Relaxed structures from a DFT study of these cases:
- a Si vacancy with added H near the interface of SiO2 on Si(001) (model 3)
- a Si vacancy near the interface of SiO2 on Si(001) (model 3)

They can include metastable forms and reference structures, such as a clean host or a free molecule. Learned potentials proposed many of the starting structures, and made any amorphous part.

A periodic cell (H6O69Si132, charge -2), relaxed in r2SCAN:
207
Lattice="10.8886 0 0 0 10.8886 0 0.5359 0.1607 30.0152" pbc="T T T"
O 2.773 8.206 0.14
O 8.281 2.711 0.244
Si 4.372 4.103 0.65
Si 1.627 7.11 0.619
Si 3.897 9.326 0.625
Si 1.248 1.312 0.733
Si 9.111 9.108 0.747
Si 7.214 1.571 0.794
Si 7.411 7.392 0.77
Si 9.391 3.778 0.853
Si 2.777 5.411 1.85
Si 2.787 0.043 1.973
Si 8.273 5.528 1.972
Si 0.051 8.209 1.979
Si 5.53 8.216 1.95
Si 5.632 2.768 2.075
Si 8.258 10.848 2.108
Si 10.875 2.616 2.201
Si 4.173 1.391 3.347
Si 1.433 4.097 3.331
Si 4.162 6.769 3.272
Si 6.927 4.175 3.409
Si 9.658 6.8 3.388
Si 1.404 9.58 3.355
Si 6.788 9.575 3.42
Si 9.567 1.274 3.546
Si 2.787 8.159 4.649
Si 2.793 2.747 4.705
Si 5.486 5.466 4.733
Si 8.216 8.171 4.706
Si 5.472 0.045 4.784
Si 8.219 2.747 4.782
Si 0.099 5.439 4.751
Si 10.972 10.85 4.832
Si 1.433 1.39 6.101
Si 6.84 1.403 6.14
Si 4.134 4.097 6.101
Si 9.603 4.09 6.116
Si 1.447 6.827 6.085
Si 6.846 6.827 6.083
Si 4.105 9.524 6.079
Si 9.56 9.505 6.13
Si 8.194 5.448 7.437
Si 5.484 8.186 7.449
Si 5.472 2.744 7.492
Si 10.948 2.723 7.474
Si 2.781 5.467 7.469
Si 10.934 8.149 7.463
Si 2.762 10.896 7.451
Si 8.209 10.901 7.48
Si 4.105 1.361 8.831
Si 1.398 4.102 8.819
Si 6.851 4.098 8.839
Si 4.15 6.821 8.844
Si 9.533 6.812 8.802
Si 1.392 9.545 8.813
Si 6.822 9.548 8.831
Si 9.574 1.375 8.851
Si 10.842 5.412 10.136
Si 8.187 2.719 10.213
Si 2.771 2.757 10.18
Si 5.517 5.466 10.216
Si 2.763 8.203 10.174
Si 8.165 8.16 10.18
Si 5.468 10.911 10.198
Si 10.932 10.886 10.207
Si 1.316 6.812 11.407
Si 1.423 1.38 11.542
Si 9.51 9.537 11.537
Si 6.745 1.424 11.586
Si 4.198 4.04 11.551
Si 9.467 4.15 11.587
Si 6.928 6.752 11.626
Si 4.124 9.55 11.586
Si 2.698 5.452 12.68
Si 10.864 2.729 12.827
Si 10.847 8.101 12.832
Si 5.516 8.143 12.908
Si 8.101 10.886 12.896
Si 2.825 0.1 12.96
Si 5.688 2.95 13.057
Si 8.019 5.257 13.127
Si 1.291 9.564 14.029
Si 1.425 4.069 14.081
Si 3.975 6.816 14.084
Si 9.37 1.5 14.189
Si 9.56 6.717 14.243
Si 4.297 1.467 14.287
Si 6.823 9.492 14.364
Si 2.687 8.306 15.397
Si 10.795 10.874 15.375
Si 3.08 3.102 15.469
Si 11.095 5.431 15.535
Si 4.264 5.133 15.709
Si 8.255 8.082 15.673
Si 5.6 0.097 15.774
Si 8.216 2.915 15.817
O 1.071 0.88 16.124
Si 6.465 4.693 16.414
Si 1.889 6.593 16.745
Si 10.194 3.7 16.831
Si 4.078 9.52 16.83
Si 9.46 9.655 16.88
O 2.468 2.775 17.014
O 3.299 5.746 16.973
Si 7.39 1.117 17.147
Si 0.98 2.108 17.175
Si 7.142 6.829 17.383
O 8.436 10.787 17.518
O 5.873 3.943 17.794
H 3.219 10.281 17.793
O 10.212 8.883 18.143
H 10.019 4.129 18.235
O 1.304 7.057 18.211
Si 5.452 8.293 18.288
O 0.63 1.381 18.601
O 7.091 1.799 18.635
Si 10.875 7.63 18.942
Si 6.702 3.33 19.023
O 6.041 9.641 19.112
O 9.834 6.404 19.179
Si 8.268 5.967 19.333
O 7.946 4.341 19.356
O 4.754 7.41 19.505
Si 11.05 1.275 20.129
O 5.716 3.271 20.292
O 9.446 1.108 20.405
O 0.465 8.191 20.393
O 4.833 0.773 20.597
Si 5.753 10.325 20.553
O 0.618 2.638 20.841
O 0.852 10.832 20.783
O 7.909 6.404 20.885
Si 4.759 2.299 21.141
O 3.236 2.796 21.058
Si 4.611 7.647 21.094
O 7.16 10.755 21.206
O 1.701 4.946 21.412
O 4.982 9.192 21.443
Si 11.11 9.454 21.358
Si 8.699 0.165 21.501
O 3.098 7.28 21.537
Si 1.821 3.328 21.639
O 9.508 9.652 21.55
O 5.57 6.672 21.954
Si 7.059 6.128 22.226
Si 2.402 6.068 22.335
O 5.312 2.448 22.67
O 7.017 4.555 22.653
O 0.865 9.162 22.813
O 8.774 0.868 22.96
O 3.542 5.237 23.137
O 1.588 2.884 23.174
O 1.386 6.666 23.44
Si 6.248 3.438 23.547
O 7.644 6.975 23.483
H 2.054 3.324 23.891
Si 0.691 8.032 23.949
O 10.035 7.704 24.216
Si 8.161 1.151 24.417
O 7.276 2.504 24.375
O 5.352 4.224 24.653
Si 3.99 5.079 24.666
Si 8.612 7.209 24.748
O 7.267 10.761 24.909
O 4.175 6.532 25.333
O 1.342 8.55 25.322
O 9.403 1.417 25.424
O 2.775 4.243 25.355
O 8.75 5.792 25.538
O 5.511 8.807 25.733
O 8.046 8.363 25.751
H 2.814 10.549 25.835
Si 6.951 9.546 25.943
O 0.78 2.702 26.155
Si 4.611 7.641 26.429
Si 2.154 9.387 26.441
Si 10.179 2.204 26.595
Si 2.052 3.569 26.634
O 9.35 3.558 26.961
Si 8.979 5.141 27.002
O 3.291 8.366 27.03
O 3.13 2.594 27.33
O 5.285 4.154 27.424
O 6.95 10.195 27.433
O 1.649 4.757 27.639
O 5.448 6.832 27.565
O 1.125 9.914 27.578
O 5.383 1.441 27.73
O 10.193 5.982 27.694
O 10.356 1.136 27.806
O 7.617 5.309 27.848
Si 4.575 2.81 28.018
Si 6.036 5.425 28.127
Si 6.144 0.223 28.5
Si 0.575 5.504 28.588
Si 11.028 10.746 28.564
O 9.912 9.739 29.178
O 1.349 6.729 29.296
H 7.658 7.323 29.349
O 5.073 10.18 29.284
O 7.187 0.922 29.501
O 4.408 3.1 29.598
O 10.887 4.432 29.636
O 5.761 5.334 29.724
H 2.31 2.442 29.78
O 0.948 0.372 29.855

A periodic cell (H6O69Si132, charge -1, net moment 1 μB), relaxed in r2SCAN:
207
Lattice="10.8886 0 0 0 10.8886 0 0.5359 0.1607 30.0152" pbc="T T T"
O 2.774 8.206 0.139
O 8.283 2.712 0.242
Si 4.373 4.105 0.645
Si 1.627 7.11 0.609
Si 3.898 9.326 0.616
Si 1.246 1.307 0.724
Si 9.108 9.104 0.739
Si 7.216 1.571 0.787
Si 9.394 3.778 0.847
Si 7.41 7.388 0.764
Si 2.777 5.413 1.843
Si 5.531 8.215 1.942
Si 2.789 0.043 1.964
Si 8.273 5.525 1.967
Si 0.05 8.209 1.97
Si 5.636 2.77 2.069
Si 8.261 10.847 2.099
Si 10.88 2.618 2.194
Si 4.177 1.393 3.334
Si 1.436 4.098 3.322
Si 4.163 6.77 3.262
Si 1.405 9.58 3.344
Si 6.93 4.175 3.408
Si 9.66 6.798 3.377
Si 6.79 9.575 3.409
Si 9.572 1.272 3.535
Si 2.789 8.16 4.638
Si 2.798 2.747 4.69
Si 0.101 5.439 4.739
Si 5.486 5.47 4.725
Si 8.219 8.17 4.692
Si 5.475 0.046 4.77
Si 8.226 2.744 4.774
Si 0.088 10.849 4.822
Si 1.442 1.389 6.087
Si 6.845 1.398 6.129
Si 4.135 4.097 6.089
Si 9.611 4.09 6.106
Si 1.446 6.828 6.071
Si 6.849 6.832 6.073
Si 4.107 9.529 6.064
Si 9.564 9.5 6.115
Si 8.2 5.45 7.42
Si 5.485 8.195 7.435
Si 2.765 10.896 7.441
Si 5.475 2.742 7.475
Si 10.96 2.721 7.459
Si 2.779 5.467 7.452
Si 10.939 8.15 7.451
Si 8.216 10.893 7.464
Si 4.11 1.363 8.817
Si 9.593 1.359 8.824
Si 1.406 4.101 8.809
Si 6.856 4.098 8.813
Si 4.139 6.835 8.816
Si 9.537 6.812 8.788
Si 1.395 9.544 8.803
Si 6.826 9.55 8.823
Si 10.855 5.421 10.121
Si 2.773 2.749 10.171
Si 8.205 2.706 10.163
Si 5.508 5.478 10.166
Si 2.76 8.205 10.168
Si 8.178 8.167 10.169
Si 5.466 10.911 10.189
Si 10.94 10.88 10.203
Si 1.315 6.816 11.409
Si 1.43 1.377 11.54
Si 4.181 4.087 11.514
Si 9.5 4.105 11.539
Si 9.515 9.536 11.54
Si 6.792 1.411 11.551
Si 6.888 6.773 11.582
Si 4.127 9.549 11.579
Si 2.694 5.466 12.694
Si 10.876 2.718 12.836
Si 10.827 8.08 12.837
Si 5.509 8.15 12.915
Si 8.115 10.886 12.907
Si 2.841 0.104 12.953
Si 5.689 2.96 12.955
Si 8.018 5.243 12.996
Si 1.29 9.559 14.038
Si 1.427 4.072 14.087
Si 3.973 6.826 14.099
Si 9.377 1.503 14.206
Si 4.325 1.499 14.31
Si 9.518 6.675 14.271
Si 6.824 9.494 14.367
Si 2.686 8.313 15.414
Si 10.801 10.873 15.386
Si 3.085 3.12 15.483
Si 11.089 5.415 15.551
Si 4.261 5.152 15.736
Si 8.235 8.074 15.69
Si 5.606 0.098 15.785
Si 8.233 2.908 15.855
O 1.087 0.879 16.116
Si 6.451 4.71 16.473
Si 1.875 6.604 16.76
Si 4.07 9.536 16.843
Si 10.212 3.686 16.861
Si 9.465 9.647 16.889
O 2.482 2.766 17.019
O 3.283 5.753 16.986
Si 7.386 1.109 17.167
Si 0.999 2.089 17.192
Si 7.13 6.842 17.422
O 8.432 10.777 17.511
O 5.863 3.927 17.823
H 3.207 10.309 17.789
O 10.207 8.876 18.149
O 1.296 7.062 18.222
H 10.033 4.123 18.261
Si 5.438 8.313 18.314
O 0.644 1.348 18.603
O 7.095 1.793 18.648
Si 10.87 7.631 18.965
Si 6.703 3.321 19.053
O 6.029 9.66 19.122
O 9.832 6.4 19.183
O 7.949 4.337 19.355
Si 8.27 5.963 19.362
O 4.73 7.428 19.512
Si 11.063 1.268 20.14
O 5.727 3.261 20.322
O 9.457 1.105 20.405
O 0.459 8.196 20.408
O 4.829 0.774 20.621
Si 5.754 10.332 20.578
O 0.63 2.647 20.816
O 0.863 10.832 20.801
O 7.917 6.395 20.905
O 3.24 2.806 21.071
Si 4.605 7.649 21.11
Si 4.757 2.298 21.172
O 7.17 10.761 21.205
O 1.701 4.956 21.409
Si 11.115 9.457 21.383
Si 8.706 0.174 21.513
O 4.995 9.188 21.46
Si 1.819 3.338 21.64
O 3.093 7.288 21.554
O 9.514 9.661 21.57
O 5.567 6.658 21.941
Si 7.053 6.121 22.244
Si 2.399 6.07 22.348
O 5.308 2.445 22.697
O 7.017 4.548 22.664
O 0.873 9.158 22.832
O 8.773 0.889 22.963
O 3.54 5.235 23.141
O 1.56 2.891 23.168
O 1.381 6.66 23.452
O 7.625 6.976 23.497
Si 6.248 3.438 23.57
H 2.028 3.317 23.893
Si 0.684 8.024 23.965
O 10.023 7.699 24.203
Si 8.161 1.152 24.427
O 7.276 2.506 24.397
O 5.353 4.234 24.666
Si 3.984 5.08 24.674
Si 8.605 7.207 24.755
O 7.269 10.755 24.902
O 4.162 6.535 25.337
O 1.32 8.533 25.346
O 9.402 1.407 25.435
O 2.772 4.235 25.353
O 8.748 5.789 25.54
O 5.511 8.806 25.729
O 8.047 8.362 25.759
H 2.794 10.543 25.815
Si 6.95 9.545 25.941
O 0.777 2.697 26.154
Si 4.607 7.645 26.429
Si 2.147 9.386 26.443
Si 10.178 2.203 26.601
Si 2.048 3.565 26.633
O 9.349 3.556 26.966
Si 8.975 5.139 27.003
O 3.292 8.375 27.034
O 3.123 2.592 27.337
O 5.274 4.157 27.428
O 6.948 10.2 27.428
O 1.644 4.757 27.634
O 5.446 6.835 27.566
O 1.131 9.922 27.589
O 5.381 1.446 27.731
O 10.185 5.983 27.699
O 10.357 1.142 27.819
O 7.611 5.306 27.849
Si 4.569 2.811 28.019
Si 6.031 5.428 28.125
Si 6.143 0.226 28.494
Si 0.573 5.507 28.582
Si 11.024 10.745 28.567
O 9.906 9.734 29.173
O 1.348 6.731 29.29
H 7.66 7.315 29.344
O 5.074 10.181 29.281
O 7.186 0.921 29.501
O 4.404 3.098 29.603
O 10.894 4.438 29.641
O 5.759 5.337 29.725
H 2.303 2.427 29.76
O 0.93 0.36 29.875

A periodic cell (H6O69Si132, charge +1, net moment 1 μB), relaxed in r2SCAN:
207
Lattice="10.8886 0 0 0 10.8886 0 0.5359 0.1607 30.0152" pbc="T T T"
O 2.815 8.202 0.139
O 8.327 2.714 0.231
Si 4.404 4.12 0.616
Si 1.658 7.111 0.582
Si 3.937 9.325 0.6
Si 1.291 1.296 0.695
Si 7.456 7.389 0.748
Si 9.144 9.111 0.726
Si 7.254 1.573 0.753
Si 9.441 3.787 0.808
Si 2.822 5.423 1.832
Si 2.838 0.046 1.949
Si 8.328 5.53 1.948
Si 5.582 8.221 1.923
Si 5.684 2.786 2.041
Si 0.095 8.217 1.953
Si 8.305 10.856 2.08
Si 0.052 2.632 2.156
Si 4.226 6.776 3.243
Si 4.235 1.398 3.308
Si 1.494 4.099 3.305
Si 1.463 9.58 3.325
Si 6.991 4.178 3.384
Si 9.717 6.8 3.361
Si 6.844 9.577 3.39
Si 9.638 1.28 3.498
Si 2.859 8.168 4.62
Si 5.536 0.053 4.748
Si 2.862 2.749 4.675
Si 8.303 2.751 4.745
Si 0.167 5.442 4.722
Si 5.563 5.486 4.707
Si 8.28 8.179 4.675
Si 0.153 10.859 4.798
Si 1.523 6.83 6.045
Si 4.177 9.534 6.049
Si 1.516 1.382 6.075
Si 6.919 1.405 6.09
Si 4.215 4.105 6.056
Si 9.692 4.082 6.09
Si 6.93 6.84 6.071
Si 9.638 9.508 6.09
Si 5.564 2.757 7.437
Si 2.865 5.47 7.427
Si 8.304 5.454 7.41
Si 0.139 8.161 7.419
Si 5.558 8.205 7.433
Si 2.845 10.896 7.441
Si 8.29 10.911 7.432
Si 0.155 2.719 7.46
Si 9.677 1.349 8.815
Si 4.209 1.388 8.78
Si 1.533 4.076 8.795
Si 6.947 4.106 8.782
Si 4.204 6.844 8.807
Si 9.672 6.799 8.767
Si 1.475 9.532 8.796
Si 6.904 9.579 8.796
Si 5.582 5.452 10.145
Si 11.046 5.455 10.132
Si 8.306 8.18 10.096
Si 5.556 0.073 10.169
Si 2.901 2.744 10.189
Si 8.278 2.725 10.16
Si 2.822 8.188 10.19
Si 11.015 10.861 10.198
Si 9.788 3.985 11.411
Si 6.881 6.903 11.416
Si 1.527 1.357 11.498
Si 1.481 6.77 11.548
Si 9.62 9.472 11.525
Si 4.183 9.605 11.504
Si 6.902 1.427 11.563
Si 4.281 4.113 11.564
Si 5.583 8.238 12.833
Si 8.226 10.856 12.821
Si 11.071 2.718 12.896
Si 2.914 5.46 12.908
Si 10.813 7.936 12.873
Si 5.742 2.935 13.002
Si 2.849 10.928 12.96
Si 9.603 1.329 14.09
Si 1.36 9.366 14.098
Si 4.283 6.909 14.219
Si 4.298 1.483 14.34
Si 1.575 4.065 14.257
Si 6.902 9.534 14.266
Si 7.304 4.468 14.367
Si 9.398 6.504 14.368
Si 10.892 10.743 15.376
Si 2.802 8.2 15.514
Si 8.45 2.746 15.561
Si 11.069 5.353 15.627
Si 8.24 8.152 15.648
Si 3.091 2.97 15.748
Si 5.817 5.822 15.659
Si 5.592 10.93 15.662
O 1.106 0.846 16.077
Si 4.256 4.635 16.841
Si 7.275 1.178 16.907
Si 10.197 3.59 16.88
Si 1.794 6.578 16.879
Si 3.988 9.676 16.872
Si 9.417 9.745 16.89
O 2.425 2.538 17.235
Si 0.907 1.942 17.258
Si 6.882 7.185 17.307
O 3.036 5.619 17.364
O 8.356 10.913 17.375
H 3.083 10.613 17.588
O 5.037 4.026 18.127
O 6.775 2.012 18.213
H 9.787 3.959 18.248
O 1.087 7.208 18.199
O 10.003 9 18.223
Si 5.341 8.584 18.395
O 0.404 1.129 18.56
Si 6.331 3.422 18.879
O 7.574 4.475 18.876
O 9.564 6.445 18.92
Si 10.627 7.68 18.952
Si 7.99 6.039 19.135
O 5.964 9.861 19.233
O 4.71 7.566 19.523
Si 10.968 1.201 20.146
O 5.867 3.137 20.38
O 11.048 8.118 20.446
O 9.37 1.144 20.474
O 0.699 2.59 20.655
O 7.74 6.326 20.722
Si 5.66 10.42 20.734
O 4.679 0.809 20.773
O 0.739 10.751 20.79
O 3.28 2.984 20.994
Si 4.549 7.687 21.141
Si 4.736 2.361 21.235
O 7.064 10.892 21.349
O 1.601 4.965 21.4
Si 10.953 9.414 21.417
O 3.03 7.279 21.508
O 4.936 9.213 21.548
Si 8.623 0.244 21.616
Si 1.802 3.346 21.557
O 9.373 9.698 21.658
O 5.519 6.679 21.938
Si 7.013 6.117 22.166
Si 2.341 6.065 22.33
O 6.996 4.56 22.628
O 5.227 2.535 22.768
O 0.804 9.124 22.811
O 8.769 0.977 23.039
O 1.547 2.811 23.056
O 3.501 5.24 23.104
O 7.697 6.977 23.357
O 1.359 6.657 23.46
Si 6.225 3.507 23.602
H 1.994 3.222 23.803
Si 0.67 8.021 23.981
O 10.021 7.699 24.253
O 7.232 2.567 24.442
Si 8.111 1.208 24.49
Si 3.939 5.119 24.646
O 5.363 4.369 24.669
Si 8.573 7.206 24.699
O 7.203 10.801 24.898
O 2.765 4.203 25.302
O 4.054 6.577 25.322
O 1.342 8.571 25.325
O 9.336 1.424 25.522
O 8.689 5.798 25.511
O 7.966 8.364 25.665
O 5.448 8.833 25.707
H 2.814 10.576 25.817
Si 6.895 9.558 25.903
O 0.765 2.698 26.149
Si 4.557 7.665 26.413
Si 2.149 9.424 26.434
Si 10.167 2.235 26.636
Si 2.045 3.57 26.602
O 9.359 3.604 26.983
Si 8.966 5.181 26.982
O 3.268 8.405 27.061
O 3.123 2.617 27.334
O 5.294 4.158 27.417
O 6.942 10.187 27.405
O 5.42 6.84 27.522
O 1.646 4.79 27.577
O 1.121 9.967 27.567
O 5.386 1.451 27.726
O 10.188 6.029 27.666
O 7.614 5.353 27.847
O 10.369 1.198 27.876
Si 4.576 2.82 28.003
Si 6.028 5.449 28.092
Si 6.161 0.232 28.47
Si 0.582 5.536 28.531
Si 11.033 10.773 28.568
O 9.92 9.746 29.168
O 1.372 6.738 29.273
H 7.705 7.312 29.331
O 5.103 10.192 29.279
O 7.216 0.922 29.477
O 4.425 3.107 29.596
O 10.915 4.459 29.596
H 2.346 2.39 29.708
O 5.76 5.37 29.701
O 0.947 0.338 29.898

A periodic cell (H6O69Si132, charge +1, net moment 1 μB), relaxed in r2SCAN:
207
Lattice="10.8886 0 0 0 10.8886 0 0.5359 0.1607 30.0152" pbc="T T T"
O 2.812 8.191 0.149
O 8.32 2.703 0.241
Si 4.401 4.105 0.619
Si 1.657 7.098 0.592
Si 3.934 9.313 0.612
Si 1.285 1.283 0.707
Si 9.14 9.096 0.732
Si 7.248 1.56 0.761
Si 9.434 3.773 0.821
Si 7.451 7.372 0.758
Si 2.818 5.407 1.837
Si 5.576 8.204 1.933
Si 2.83 0.031 1.962
Si 5.674 2.768 2.047
Si 8.319 5.514 1.965
Si 0.089 8.202 1.96
Si 8.298 10.84 2.087
Si 0.043 2.615 2.168
Si 4.226 1.383 3.321
Si 1.486 4.086 3.312
Si 4.218 6.758 3.253
Si 1.455 9.564 3.338
Si 6.976 4.156 3.398
Si 9.712 6.787 3.37
Si 6.839 9.56 3.398
Si 9.628 1.262 3.509
Si 2.85 8.148 4.631
Si 2.85 2.735 4.685
Si 0.16 5.428 4.731
Si 5.548 5.465 4.721
Si 8.276 8.163 4.685
Si 5.53 0.034 4.756
Si 8.289 2.728 4.758
Si 0.141 10.843 4.811
Si 1.5 1.372 6.085
Si 6.909 1.377 6.109
Si 4.192 4.089 6.077
Si 9.677 4.071 6.091
Si 1.514 6.814 6.062
Si 6.925 6.817 6.074
Si 4.172 9.515 6.056
Si 9.629 9.491 6.107
Si 5.551 2.737 7.443
Si 8.294 5.437 7.421
Si 11.018 8.144 7.436
Si 5.556 8.178 7.434
Si 2.835 10.88 7.438
Si 11.02 2.712 7.464
Si 2.84 5.454 7.458
Si 8.283 10.883 7.462
Si 4.191 1.368 8.78
Si 9.658 1.352 8.828
Si 1.477 4.073 8.824
Si 6.933 4.085 8.787
Si 4.205 6.828 8.816
Si 9.663 6.779 8.786
Si 1.47 9.525 8.8
Si 6.899 9.528 8.819
Si 8.3 8.122 10.146
Si 2.863 2.729 10.168
Si 8.262 2.725 10.184
Si 5.581 5.43 10.159
Si 10.983 5.435 10.196
Si 2.829 8.18 10.184
Si 5.544 10.924 10.153
Si 11.01 10.87 10.188
Si 1.506 1.367 11.507
Si 6.874 1.386 11.54
Si 4.235 4.087 11.534
Si 9.625 4.06 11.54
Si 1.49 6.772 11.534
Si 6.921 6.784 11.498
Si 9.624 9.484 11.508
Si 4.191 9.585 11.512
Si 5.61 8.209 12.834
Si 8.224 10.849 12.807
Si 11.039 2.741 12.891
Si 2.915 5.46 12.893
Si 10.945 8.072 12.85
Si 5.607 2.812 12.959
Si 2.869 10.952 12.959
Si 9.613 1.306 14.076
Si 1.443 9.442 14.116
Si 1.572 4.079 14.239
Si 7.069 4.242 14.217
Si 4.285 6.903 14.21
Si 6.916 9.531 14.26
Si 4.248 1.45 14.379
Si 9.702 6.823 14.421
Si 10.92 10.763 15.389
Si 8.423 2.751 15.477
Si 2.836 8.211 15.517
Si 11.135 5.409 15.627
Si 5.856 5.788 15.578
Si 8.284 8.219 15.67
Si 5.611 10.922 15.664
Si 3.066 2.995 15.756
O 1.099 0.911 16.08
Si 10.142 3.657 16.8
Si 4.286 4.646 16.819
Si 7.291 1.198 16.897
Si 1.846 6.595 16.898
Si 4.027 9.665 16.886
Si 9.441 9.795 16.92
Si 0.855 2.013 17.247
O 2.367 2.63 17.247
Si 6.932 7.14 17.262
O 8.405 0.098 17.401
O 3.12 5.672 17.375
H 3.118 10.602 17.601
O 5.081 4.059 18.103
O 6.791 2.036 18.197
H 9.709 4.016 18.161
O 1.12 7.226 18.209
O 10.031 9.026 18.241
Si 5.389 8.551 18.381
O 0.344 1.197 18.543
Si 6.352 3.438 18.877
O 7.602 4.477 18.91
O 9.592 6.467 18.936
Si 10.658 7.7 18.959
Si 8.021 6.043 19.143
O 6.021 9.825 19.222
O 4.766 7.533 19.511
Si 10.945 1.231 20.137
O 5.858 3.145 20.365
O 9.354 1.168 20.49
O 11.082 8.132 20.453
O 4.698 0.801 20.722
O 0.688 2.611 20.655
O 7.752 6.34 20.726
Si 5.678 10.409 20.709
O 0.731 10.776 20.757
O 3.275 2.962 20.989
Si 4.57 7.676 21.125
Si 4.738 2.347 21.213
O 1.612 4.968 21.389
Si 10.965 9.438 21.406
O 7.064 10.888 21.357
O 3.048 7.271 21.478
O 4.936 9.21 21.518
Si 8.622 0.245 21.621
Si 1.804 3.349 21.554
O 9.38 9.704 21.636
O 5.531 6.683 21.948
Si 7.023 6.115 22.169
Si 2.348 6.074 22.315
O 6.994 4.554 22.621
O 5.235 2.515 22.746
O 0.81 9.165 22.808
O 8.773 0.956 23.054
O 1.546 2.82 23.054
O 3.495 5.247 23.104
O 1.363 6.688 23.43
O 7.708 6.965 23.364
Si 6.221 3.494 23.588
H 1.991 3.23 23.803
Si 0.676 8.047 23.966
O 10.027 7.722 24.241
O 7.229 2.559 24.433
Si 8.105 1.199 24.498
Si 3.933 5.112 24.645
O 5.35 4.346 24.655
Si 8.589 7.208 24.7
O 7.195 10.795 24.91
O 2.755 4.203 25.303
O 4.06 6.564 25.327
O 1.35 8.584 25.314
O 9.325 1.42 25.535
O 8.722 5.802 25.512
O 7.971 8.36 25.669
O 5.45 8.819 25.715
H 2.821 10.581 25.839
Si 6.895 9.548 25.912
O 0.762 2.684 26.149
Si 4.554 7.654 26.42
Si 2.15 9.424 26.439
Si 10.164 2.228 26.644
Si 2.04 3.561 26.602
O 9.364 3.602 26.99
Si 8.972 5.18 26.986
O 3.263 8.396 27.061
O 3.122 2.608 27.329
O 5.293 4.146 27.416
O 6.937 10.173 27.416
O 5.409 6.83 27.535
O 1.635 4.773 27.584
O 1.114 9.956 27.569
O 5.381 1.437 27.729
O 10.185 6.024 27.687
O 7.609 5.352 27.833
O 10.367 1.191 27.883
Si 4.573 2.809 28.002
Si 6.026 5.438 28.094
Si 6.156 0.22 28.477
Si 0.58 5.523 28.545
Si 11.03 10.762 28.573
O 9.916 9.737 29.175
O 1.377 6.723 29.282
H 7.7 7.291 29.342
O 5.099 10.184 29.292
O 7.212 0.915 29.481
O 4.42 3.096 29.595
O 10.914 4.45 29.615
H 2.344 2.382 29.726
O 5.765 5.349 29.704
O 0.948 0.326 29.901
